Relaxed surfaces of SnGe4O10 (P-1)

Miller indices refer to the conventional cell with roughly a = 4.5 Å, b = 5.3 Å, c = 12.6 Å, alpha = 77.5°, beta = 90.2°, gamma = 90.2°. A slab's termination, or an adsorbate's site, needn't be the most stable one. Unless it was free, the lattice is the bulk crystal's, which may come from another functional.

A (-112) slab (32 Ge, 80 O and 8 Sn atoms), relaxed in r2SCAN:
120
Lattice="6.9494 0 0 0.7188 13.3311 0 0 0 26.3448" pbc="T T F"
O 4.694 11.954 7.047
O 2.977 1.422 7.117
O 1.481 3.991 7.063
O 7.298 6.705 7.156
O 6.208 9.354 7.174
Ge 3.476 0.006 8.13
Ge 2.206 2.707 8.131
Ge 0.962 5.354 8.145
Ge 5.441 10.681 8.11
O 5.283 0.722 8.221
O 0.507 1.752 8.218
O 3.9 3.653 8.24
O 6.078 4.654 8.241
O 3.767 9.695 8.204
O 7.168 11.596 8.219
O 2.389 12.63 8.229
O 2.773 6.181 8.286
O 4.898 7.179 8.334
Ge 6.71 7.995 8.281
O 1.587 8.699 8.303
Sn 5.667 2.691 8.457
Sn 2 10.657 8.466
Ge 0.003 0.01 8.6
Ge 4.429 5.399 8.619
Ge 3.242 7.958 8.626
O 4.766 11.954 9.444
O 1.528 4.001 9.459
O 2.912 1.367 9.568
O 7.303 6.677 9.62
O 6.139 9.325 9.61
O 4.402 5.34 10.415
O 3.234 8.008 10.424
O 7.619 13.306 10.391
O 5.787 2.717 10.453
O 2.067 10.673 10.467
Ge 2.87 1.339 11.432
Sn 1.609 4.026 11.466
Ge 7.302 6.712 11.474
Ge 6.109 9.295 11.462
Sn 4.853 11.983 11.452
O 4.606 0.627 11.562
O 1.134 2.051 11.563
O 3.435 3.134 11.565
O 6.735 4.91 11.596
O 2.091 5.988 11.577
O 5.583 7.484 11.58
O 0.874 8.524 11.597
O 4.375 10.023 11.589
O 6.678 11.099 11.555
O 3.026 12.876 11.558
Ge 6.338 1.356 11.679
Ge 5.1 3.999 11.693
Ge 3.843 6.703 11.679
Ge 2.612 9.324 11.718
Ge 1.377 11.98 11.674
O 4.411 5.332 12.804
O 7.632 13.302 12.791
O 5.776 2.699 12.877
O 3.225 8.007 12.872
O 2.045 10.678 12.874
O 2.83 1.318 13.468
O 7.28 6.67 13.471
O 6.099 9.34 13.473
O 4.914 12.015 13.54
O 1.693 4.045 13.554
Ge 6.713 8.023 14.627
Ge 3.506 0.017 14.652
Ge 2.268 2.661 14.666
Ge 0.998 5.368 14.671
O 1.501 8.824 14.748
Ge 5.482 10.645 14.666
O 2.589 12.437 14.749
O 5.171 0.882 14.78
O 0.523 1.965 14.782
O 4 3.39 14.783
O 6.299 4.472 14.787
O 2.647 6.249 14.79
O 4.949 7.325 14.756
O 3.742 9.863 14.765
O 7.234 11.36 14.767
Ge 5.736 2.677 14.913
Sn 4.472 5.365 14.893
Ge 3.216 8.053 14.883
Ge 2.023 10.635 14.871
Sn 0.766 13.322 14.879
O 2.819 1.299 15.891
O 7.258 6.675 15.878
O 6.091 9.339 15.92
O 4.923 12.008 15.93
O 1.705 4.041 15.953
O 3.186 8.022 16.735
O 2.022 10.67 16.725
O 5.694 2.65 16.777
O 0.129 0.016 16.886
O 4.559 5.394 16.901
Ge 1.654 4.006 17.745
Ge 6.083 9.389 17.719
Ge 4.896 11.949 17.725
Sn 2.939 1.325 17.888
Sn 0.375 6.69 17.879
O 0.788 8.648 18.041
O 4.427 10.169 18.011
O 4.706 0.364 18.105
O 1.15 2.264 18.127
O 3.323 3.294 18.124
O 6.935 4.717 18.116
O 2.157 5.751 18.126
O 5.558 7.652 18.14
Ge 2.615 9.353 18.064
O 6.552 11.167 18.059
O 3.247 12.694 18.103
Ge 6.4 1.31 18.214
Ge 5.13 4.01 18.215
Ge 3.884 6.667 18.235
Ge 1.414 11.994 18.2
O 5.629 2.594 19.228
O 3.116 7.993 19.171
O 2.027 10.642 19.189
O 0.176 0.025 19.281
O 4.63 5.394 19.298

A (112) slab (32 Ge, 80 O and 8 Sn atoms), relaxed in r2SCAN:
120
Lattice="7.0138 0 0 0.8477 13.3611 0 0 0 26.2725" pbc="T T F"
O 6.271 1.482 7.032
O 2.612 9.442 7.045
O 1.498 11.904 7.041
O 3.982 6.491 7.061
O 5.152 4.003 7.176
Sn 6.987 0.021 8.12
Sn 3.28 7.967 8.135
O 1.868 0.896 8.188
Ge 5.732 2.689 8.22
Ge 4.539 5.286 8.24
O 5.169 8.859 8.197
Ge 2.051 10.674 8.196
O 3.957 1.845 8.348
O 0.573 3.488 8.289
O 2.693 4.481 8.305
O 1.384 7.098 8.264
O 7.255 9.84 8.309
O 5.946 12.49 8.268
O 6.313 6.148 8.403
O 3.865 11.513 8.351
Ge 3.468 0.008 8.57
Ge 2.293 2.694 8.589
Ge 0.966 5.272 8.595
Ge 6.787 8.005 8.581
Ge 5.561 10.664 8.567
O 6.362 1.419 9.579
O 5.121 3.987 9.613
O 3.922 6.573 9.605
O 2.637 9.392 9.588
O 1.464 11.97 9.586
O 3.398 0.067 10.355
O 2.236 2.66 10.399
O 1.04 5.222 10.388
O 6.749 8.056 10.37
O 5.577 10.608 10.359
Ge 6.395 1.363 11.426
Ge 3.886 6.656 11.438
O 2.206 7.497 11.448
Ge 2.653 9.328 11.422
Ge 1.412 12.025 11.417
O 1.099 0.537 11.5
O 4.609 2.113 11.517
O 6.869 3.172 11.549
Ge 5.078 3.935 11.45
O 4.417 8.523 11.481
O 6.758 12.896 11.452
O 3.356 4.773 11.603
O 5.543 5.777 11.616
O 0.892 10.148 11.583
O 3.081 11.162 11.607
Ge 2.827 1.359 11.652
Ge 1.626 3.942 11.677
Sn 7.391 6.635 11.715
Ge 6.158 9.332 11.655
Sn 4.929 12.031 11.69
O 2.22 2.64 12.842
O 3.41 0.116 12.881
O 1.053 5.191 12.915
O 6.725 8.092 12.902
O 5.584 10.578 12.892
O 6.338 1.318 13.43
O 5.147 3.842 13.392
O 3.822 6.742 13.38
O 2.681 9.228 13.37
O 1.339 12.129 13.357
Ge 6.932 0.017 14.596
Ge 5.73 2.599 14.621
Sn 4.476 5.289 14.583
Ge 3.248 7.988 14.618
Sn 2.014 10.685 14.558
O 1.689 0.786 14.724
O 6.324 6.157 14.665
O 1.5 7.171 14.689
O 3.863 11.542 14.656
O 6.049 12.546 14.669
Ge 3.479 0.024 14.822
O 3.949 1.845 14.755
Ge 2.163 2.596 14.846
O 0.445 3.421 14.772
O 2.647 4.424 14.821
O 4.988 8.797 14.792
O 7.199 9.822 14.824
Ge 5.519 10.664 14.835
Ge 0.979 5.294 14.855
Ge 6.752 7.991 14.85
O 6.322 1.299 15.873
O 5.16 3.892 15.917
O 3.828 6.711 15.913
O 2.657 9.263 15.902
O 1.352 12.098 15.885
O 2.195 2.54 16.693
O 0.928 5.349 16.687
O 6.768 7.927 16.685
O 5.483 10.747 16.667
O 4.284 13.333 16.66
Ge 6.265 1.264 17.683
Ge 5.089 3.95 17.703
Ge 3.844 6.655 17.705
Ge 2.619 9.315 17.692
Ge 1.426 12.048 17.677
O 4.601 2.114 17.924
O 5.54 5.807 17.921
O 3.092 11.172 17.87
O 0.971 0.471 17.984
O 3.46 4.829 18.004
O 2.15 7.479 17.964
O 1.008 10.222 18.009
Ge 4.866 12.033 18.032
O 6.713 12.838 17.967
Ge 2.825 1.27 18.053
O 6.69 3.063 18.084
Ge 7.354 6.645 18.076
O 4.237 8.46 18.075
Sn 6.125 9.353 18.138
Sn 1.571 3.937 18.153
O 4.253 13.317 19.096
O 2.287 2.477 19.24
O 0.894 5.415 19.231
O 6.793 7.878 19.227
O 5.423 10.829 19.212

A (012) slab (24 Ge, 60 O and 6 Sn atoms), relaxed in r2SCAN with the first 30 atoms held:
90
Lattice="4.49 0 0 0.0057 14.7152 0 0 0 27.2299" pbc="T T F"
O 2.998 0.018 11.635
O 2.939 2.941 11.605
O 2.822 5.84 11.63
O 2.998 8.817 11.644
O 2.836 11.775 11.61
Ge 2.105 1.495 12.44
Ge 2.029 4.374 12.518
Ge 2.066 7.334 12.475
Ge 2.07 10.293 12.479
Ge 2.073 13.251 12.483
O 1.312 0.03 13.327
O 1.136 5.852 13.323
O 1.304 8.81 13.348
O 1.142 11.768 13.313
O 1.195 2.929 13.353
O 3.422 1.596 13.812
O 3.4 7.216 13.797
O 3.399 10.382 13.816
O 3.407 13.152 13.812
O 3.417 4.401 13.854
Sn 4.299 0.018 14.708
Ge 4.292 2.981 14.716
Ge 4.282 5.83 14.706
Sn 4.275 8.793 14.714
Ge 4.29 11.763 14.711
O 0.684 1.595 15.625
O 0.667 4.41 15.568
O 0.662 7.215 15.61
O 0.683 10.373 15.61
O 0.691 13.144 15.606
O 2.676 8.822 7.002
O 2.647 0.028 7.061
O 2.639 2.904 7.053
O 2.841 5.884 7.079
O 2.865 11.766 7.086
Ge 2.223 4.398 7.979
Ge 2.213 7.36 7.988
Ge 2.229 10.286 7.984
Ge 2.244 13.25 7.985
Ge 2.117 1.468 8.09
O 1.162 5.861 8.712
O 1.176 11.784 8.706
O 1.077 0.025 8.846
O 1.072 2.908 8.841
O 1.093 8.818 8.797
O 3.397 1.468 9.429
O 3.387 4.285 9.37
O 3.389 7.434 9.383
O 3.401 10.208 9.379
O 3.397 13.361 9.389
Ge 4.329 2.89 10.246
Sn 4.335 5.85 10.246
Ge 4.347 8.818 10.234
Sn 4.359 11.788 10.243
Ge 4.337 0.05 10.251
O 0.702 1.472 11.122
O 0.712 4.279 11.145
O 0.737 7.43 11.135
O 0.743 10.201 11.133
O 0.742 13.367 11.147
O 2.791 0.002 16.105
O 2.941 2.953 16.107
O 2.894 5.867 16.071
O 2.78 8.797 16.099
O 2.942 11.76 16.122
Ge 2.052 4.416 16.913
Ge 2.012 10.294 16.948
Ge 2.016 1.49 16.961
Ge 1.996 7.312 16.956
Ge 2.019 13.223 16.958
O 1.037 8.797 17.725
O 1.039 14.71 17.738
O 1.195 2.973 17.79
O 1.1 5.86 17.762
O 1.186 11.751 17.812
O 3.249 4.517 18.349
O 3.238 7.338 18.338
O 3.219 1.396 18.375
O 3.214 10.171 18.358
O 3.219 13.312 18.373
Ge 4.345 5.921 19.115
Ge 4.331 8.753 19.109
Ge 4.343 14.706 19.136
Sn 4.288 2.968 19.268
Sn 4.264 11.729 19.272
O 0.387 7.341 20.065
O 0.38 1.333 20.207
O 0.348 4.607 20.233
O 0.34 10.079 20.212
O 0.362 13.36 20.216

A (100) slab (24 Ge, 60 O and 6 Sn atoms), relaxed in r2SCAN with the first 37 atoms held:
90
Lattice="5.3463 0 0 2.5987 12.2893 0 0 0 27.3278" pbc="T T F"
O 5.283 1.619 11.201
O 3.545 4.257 11.182
O 1.967 6.577 11.187
O 5.813 8.959 11.206
O 4.055 11.593 11.208
O 0.881 4.134 11.63
O 6.726 11.477 11.634
O 4.644 6.591 11.69
O 2.527 1.677 11.797
O 3.027 8.997 11.808
Ge 4.734 4.92 12.514
Ge 0.98 2.424 12.55
Ge 3.085 7.28 12.591
Ge 6.839 9.776 12.554
Ge 5.209 12.245 12.552
O 4.792 3.203 13.297
O 5.292 10.523 13.308
O 3.175 5.608 13.414
O 1.093 0.723 13.471
O 6.938 8.065 13.475
O 3.764 0.607 13.896
O 2.006 3.241 13.899
O 5.852 5.623 13.917
O 4.274 7.943 13.923
O 2.536 10.581 13.903
Sn 3.631 2.423 14.784
Ge 1.995 4.893 14.792
Ge 5.782 7.277 14.802
Sn 4.145 9.748 14.811
Ge 7.861 12.23 14.797
O 5.241 1.59 15.691
O 3.503 4.227 15.672
O 1.925 6.547 15.677
O 5.771 8.929 15.696
O 4.013 11.563 15.698
O 6.185 4.105 16.119
O 6.684 11.448 16.123
O 2.328 1.602 7.127
O 6.128 4.121 7.087
O 4.372 6.472 7.118
O 6.578 11.469 7.065
O 2.798 8.922 7.168
Ge 1.093 2.582 8.023
Ge 4.836 4.993 8.048
Ge 6.928 9.946 8.024
Ge 2.704 0.058 8.053
Ge 3.136 7.37 8.145
O 4.717 3.15 8.703
O 5.226 10.481 8.723
O 1.03 0.665 8.894
O 3.074 5.568 8.891
O 6.858 8 8.933
O 3.752 0.622 9.438
O 2.531 10.582 9.444
O 1.999 3.229 9.455
O 5.815 5.614 9.479
O 4.26 7.956 9.463
Sn 3.682 2.459 10.299
Ge 2.035 4.927 10.306
Ge 5.821 7.306 10.317
Sn 4.196 9.785 10.32
Ge 7.909 12.264 10.297
O 4.605 6.566 16.179
O 2.48 1.647 16.292
O 2.98 8.978 16.295
Ge 0.932 2.403 17.043
Ge 4.694 4.876 16.998
Ge 6.788 9.758 17.05
Ge 5.173 12.21 17.047
Ge 3.061 7.27 17.058
O 4.697 3.137 17.769
O 3.1 5.56 17.848
O 5.198 10.462 17.782
O 1.019 0.674 17.931
O 6.863 8.018 17.914
O 5.709 5.519 18.421
O 3.617 0.516 18.464
O 1.865 3.143 18.47
O 4.122 7.857 18.479
O 2.392 10.48 18.476
Ge 2.045 4.935 19.211
Ge 5.821 7.29 19.228
Ge 7.909 12.26 19.245
Sn 3.623 2.424 19.348
Sn 4.145 9.737 19.373
O 1.685 6.387 20.197
O 4.989 1.378 20.318
O 3.209 4.11 20.295
O 5.531 8.685 20.322
O 3.734 11.419 20.321
